Relaxed structures: Fm-3m YSe(100) on F-43m GaSb(110)

10 cells of YSe(100) on 6 of GaSb(110), with [021] along [001]; the film is strained by +0.9% and −4.8% in the plane and +0.5% along its normal. The learned potential PET-MAD placed the film on the substrate, for up to three pairs of terminations. DFT then relaxed up to 6 Å on each side of the interface, with the rest of the substrate held and the rest of the film rigid, and the same atoms of each slab alone.

The interface (66 Ga, 66 Sb, 50 Se and 50 Y atoms), relaxed in r2SCAN+rVV10:
232
Lattice="0 12.2194 0 -12.9606 0 0 0 0 50.4" pbc="T T F"
Sb -10.806 1.736 6.738
Sb -6.486 1.736 6.738
Sb -2.165 1.736 6.738
Sb -10.806 7.846 6.738
Sb -6.486 7.846 6.738
Sb -2.165 7.846 6.738
Ga -8.648 0.458 7.518
Ga -4.328 0.458 7.518
Ga -0.007 0.458 7.518
Ga -8.648 6.568 7.518
Ga -4.328 6.568 7.518
Ga -0.007 6.568 7.518
Ga -10.796 3.026 9.075
Ga -6.476 3.026 9.075
Ga -2.155 3.026 9.075
Ga -10.796 9.136 9.075
Ga -6.476 9.136 9.075
Ga -2.155 9.136 9.075
Sb -12.958 4.568 9.203
Sb -8.637 4.568 9.203
Sb -4.317 4.568 9.203
Sb -12.958 10.677 9.203
Sb -8.637 10.677 9.203
Sb -4.317 10.677 9.203
Ga -12.958 0.015 11.346
Ga -8.637 0.015 11.346
Ga -4.317 0.015 11.346
Sb -10.797 1.552 11.31
Sb -6.477 1.552 11.31
Sb -2.157 1.552 11.31
Ga -12.958 6.124 11.346
Ga -8.637 6.124 11.346
Ga -4.317 6.124 11.346
Sb -10.797 7.662 11.31
Sb -6.477 7.662 11.31
Sb -2.157 7.662 11.31
Ga -10.8 3.055 13.492
Ga -6.48 3.055 13.492
Ga -2.16 3.055 13.492
Sb -8.64 4.582 13.492
Sb -4.32 4.582 13.492
Sb 0 4.582 13.492
Ga -10.8 9.165 13.492
Ga -6.48 9.165 13.492
Ga -2.16 9.165 13.492
Sb -8.64 10.692 13.492
Sb -4.32 10.692 13.492
Sb 0 10.692 13.492
Ga -8.64 0 15.652
Ga -4.32 0 15.652
Ga 0 0 15.652
Sb -10.8 1.527 15.652
Sb -6.48 1.527 15.652
Sb -2.16 1.527 15.652
Ga -8.64 6.11 15.652
Ga -4.32 6.11 15.652
Ga 0 6.11 15.652
Sb -10.8 7.637 15.652
Sb -6.48 7.637 15.652
Sb -2.16 7.637 15.652
Ga -10.8 3.055 17.812
Ga -6.48 3.055 17.812
Ga -2.16 3.055 17.812
Sb -8.64 4.582 17.812
Sb -4.32 4.582 17.812
Sb 0 4.582 17.812
Ga -10.8 9.165 17.812
Ga -6.48 9.165 17.812
Ga -2.16 9.165 17.812
Sb -8.64 10.692 17.812
Sb -4.32 10.692 17.812
Sb 0 10.692 17.812
Ga -8.64 0 19.972
Ga -4.32 0 19.972
Ga 0 0 19.972
Sb -10.8 1.527 19.972
Sb -6.48 1.527 19.972
Sb -2.16 1.527 19.972
Ga -8.64 6.11 19.972
Ga -4.32 6.11 19.972
Ga 0 6.11 19.972
Sb -10.8 7.637 19.972
Sb -6.48 7.637 19.972
Sb -2.16 7.637 19.972
Ga -10.8 3.055 22.132
Ga -6.48 3.055 22.132
Ga -2.16 3.055 22.132
Sb -8.64 4.582 22.132
Sb -4.32 4.582 22.132
Sb 0 4.582 22.132
Ga -10.8 9.165 22.132
Ga -6.48 9.165 22.132
Ga -2.16 9.165 22.132
Sb -8.64 10.692 22.132
Sb -4.32 10.692 22.132
Sb 0 10.692 22.132
Ga -8.661 0.037 24.242
Sb -10.787 7.571 24.213
Ga -0.039 0.006 24.307
Sb -10.819 1.525 24.287
Sb -6.478 1.505 24.266
Sb -2.178 1.564 24.33
Ga -8.618 6.097 24.301
Ga -4.318 6.125 24.265
Ga -0.025 6.121 24.27
Sb -6.459 7.656 24.293
Sb -2.185 7.661 24.344
Ga -4.287 12.192 24.347
Ga -6.546 3.133 26.329
Ga -10.784 9.111 26.308
Ga -6.396 9.325 26.343
Sb -8.643 10.691 26.347
Ga -10.818 3.049 26.441
Sb -12.955 4.602 26.402
Sb -4.393 4.633 26.417
Sb -0.064 10.527 26.391
Ga -2.185 3.126 26.483
Sb -8.691 4.672 26.517
Ga -2.245 8.969 26.685
Sb -4.226 10.823 26.661
Sb -10.811 1.351 28.541
Sb -6.626 1.664 28.491
Sb -6.703 8.077 28.635
Ga -12.863 5.828 28.734
Ga -8.636 6.217 28.729
Sb -10.982 7.818 28.658
Ga -12.124 11.152 28.748
Ga -8.551 11.906 28.674
Ga -4.729 5.832 28.787
Sb -2.182 2.09 28.893
Sb -2.307 7.285 28.868
Ga -4.379 0.079 29.005
Y -4.928 2.968 30.654
Y -8.863 1.73 30.856
Y -10.425 5.627 30.933
Y -12.901 0.791 30.953
Y -1.245 4.377 30.961
Y -7.637 10.304 31.031
Y -6.431 6.553 31.159
Y -11.632 9.297 31.26
Y -2.515 7.957 31.847
Se -11.629 3.163 31.911
Se -7.74 4.158 31.895
Se -1.214 10.52 31.899
Y -3.84 11.662 31.871
Se -6.437 0.623 32.005
Se -3.794 5.385 32.023
Se -12.865 6.784 32.036
Se -9.023 7.963 31.973
Se -5.144 9.109 31.953
Se -10.253 11.69 31.976
Se -2.495 1.938 32.134
Se -6.424 6.726 34.717
Se -11.607 9.201 34.723
Se -12.896 0.641 34.76
Y -6.428 0.629 34.847
Se -9.024 1.856 34.786
Y -11.606 3.087 34.809
Se -5.135 3.072 34.805
Y -7.725 4.283 34.785
Se -1.227 4.307 34.796
Se -10.305 5.522 34.76
Y -9.017 7.967 34.837
Se -2.53 7.964 34.785
Y -5.119 9.176 34.845
Se -7.715 10.403 34.75
Y -1.248 10.419 34.835
Y -10.302 11.634 34.835
Se -3.839 11.63 34.796
Y -2.536 1.858 34.906
Y -3.824 5.511 34.856
Y -12.897 6.757 34.869
Y -12.902 0.635 37.717
Se -6.421 0.635 37.717
Y -9.014 1.857 37.717
Se -2.533 1.857 37.717
Se -11.606 3.079 37.717
Y -5.125 3.079 37.717
Se -7.717 4.301 37.717
Y -1.237 4.301 37.717
Y -10.309 5.522 37.717
Se -3.829 5.522 37.717
Se -12.902 6.744 37.717
Y -6.421 6.744 37.717
Se -9.014 7.966 37.717
Y -2.533 7.966 37.717
Y -11.606 9.188 37.717
Se -5.125 9.188 37.717
Y -7.717 10.41 37.717
Se -1.237 10.41 37.717
Se -10.309 11.632 37.717
Y -3.829 11.632 37.717
Se -12.904 0.631 40.51
Se -9.016 1.853 40.51
Se -5.128 3.075 40.51
Se -1.24 4.297 40.51
Se -10.312 5.519 40.51
Se -6.424 6.741 40.51
Se -2.536 7.963 40.51
Se -11.608 9.185 40.51
Se -7.72 10.407 40.51
Se -3.832 11.629 40.51
Y -6.422 0.629 40.685
Y -2.534 1.851 40.685
Y -11.606 3.073 40.685
Y -7.718 4.295 40.685
Y -3.83 5.517 40.685
Y -12.902 6.739 40.685
Y -9.014 7.961 40.685
Y -5.126 9.183 40.685
Y -1.238 10.405 40.685
Y -10.31 11.627 40.685
Y -12.9 0.633 43.242
Y -9.011 1.854 43.242
Y -5.123 3.076 43.242
Y -1.235 4.298 43.242
Y -10.308 5.52 43.242
Y -6.419 6.742 43.242
Y -2.531 7.964 43.242
Y -11.604 9.186 43.242
Y -7.715 10.408 43.242
Y -3.827 11.63 43.242
Se -6.421 0.633 43.682
Se -2.533 1.855 43.682
Se -11.605 3.077 43.682
Se -7.717 4.299 43.682
Se -3.829 5.521 43.682
Se -12.901 6.743 43.682
Se -9.013 7.965 43.682
Se -5.125 9.187 43.682
Se -1.237 10.409 43.682
Se -10.309 11.631 43.682

The strained slab of Fm-3m YSe(100) alone (50 Se and 50 Y atoms), relaxed in r2SCAN+rVV10:
100
Lattice="0 12.2194 0 -12.9606 0 0 0 0 25.6" pbc="T T F"
Se -6.426 0.636 6.675
Se -2.538 1.858 6.675
Se -11.611 3.08 6.675
Se -7.722 4.302 6.675
Se -3.834 5.524 6.675
Se -12.907 6.745 6.675
Se -9.018 7.967 6.675
Se -5.13 9.189 6.675
Se -1.242 10.411 6.675
Se -10.315 11.633 6.675
Y -12.907 0.636 7.226
Y -9.018 1.858 7.226
Y -5.13 3.08 7.226
Y -1.242 4.301 7.226
Y -10.315 5.524 7.226
Y -6.426 6.745 7.226
Y -2.538 7.967 7.226
Y -11.611 9.189 7.226
Y -7.722 10.411 7.226
Y -3.834 11.633 7.226
Y -6.426 0.635 9.652
Y -2.538 1.857 9.652
Y -11.611 3.079 9.652
Y -7.722 4.301 9.652
Y -3.834 5.523 9.652
Y -12.907 6.745 9.652
Y -9.019 7.967 9.652
Y -5.13 9.189 9.652
Y -1.242 10.411 9.652
Y -10.315 11.633 9.652
Se -12.907 0.635 10.006
Se -9.019 1.857 10.006
Se -5.13 3.079 10.006
Se -1.242 4.301 10.006
Se -10.315 5.523 10.006
Se -6.426 6.745 10.006
Se -2.538 7.967 10.006
Se -11.611 9.189 10.006
Se -7.722 10.411 10.006
Se -3.834 11.633 10.006
Y -12.907 0.637 12.807
Se -6.427 0.637 12.807
Y -9.019 1.859 12.807
Se -2.539 1.859 12.807
Se -11.611 3.081 12.807
Y -5.131 3.081 12.807
Se -7.723 4.303 12.807
Y -1.242 4.303 12.807
Y -10.315 5.525 12.807
Se -3.835 5.525 12.807
Se -12.907 6.747 12.807
Y -6.427 6.747 12.807
Se -9.019 7.969 12.807
Y -2.539 7.969 12.807
Y -11.611 9.191 12.807
Se -5.131 9.191 12.807
Y -7.723 10.413 12.807
Se -1.242 10.413 12.807
Se -10.315 11.635 12.807
Y -3.835 11.635 12.807
Se -12.909 0.634 15.599
Se -9.021 1.856 15.599
Se -5.133 3.078 15.599
Se -1.245 4.3 15.599
Se -10.317 5.522 15.599
Se -6.429 6.744 15.599
Se -2.541 7.966 15.599
Se -11.614 9.188 15.599
Se -7.725 10.409 15.599
Se -3.837 11.632 15.599
Y -6.428 0.632 15.775
Y -2.539 1.854 15.775
Y -11.612 3.076 15.775
Y -7.724 4.298 15.775
Y -3.835 5.52 15.775
Y -12.908 6.742 15.775
Y -9.02 7.964 15.775
Y -5.131 9.186 15.775
Y -1.243 10.408 15.775
Y -10.316 11.63 15.775
Y -12.905 0.635 18.331
Y -9.017 1.857 18.331
Y -5.129 3.079 18.331
Y -1.24 4.301 18.331
Y -10.313 5.523 18.331
Y -6.425 6.745 18.331
Y -2.537 7.967 18.331
Y -11.609 9.189 18.331
Y -7.721 10.411 18.331
Y -3.833 11.633 18.331
Se -6.426 0.636 18.772
Se -2.538 1.858 18.772
Se -11.611 3.08 18.772
Se -7.722 4.302 18.772
Se -3.834 5.524 18.772
Se -12.907 6.746 18.772
Se -9.018 7.968 18.772
Se -5.13 9.19 18.772
Se -1.242 10.412 18.772
Se -10.314 11.634 18.772
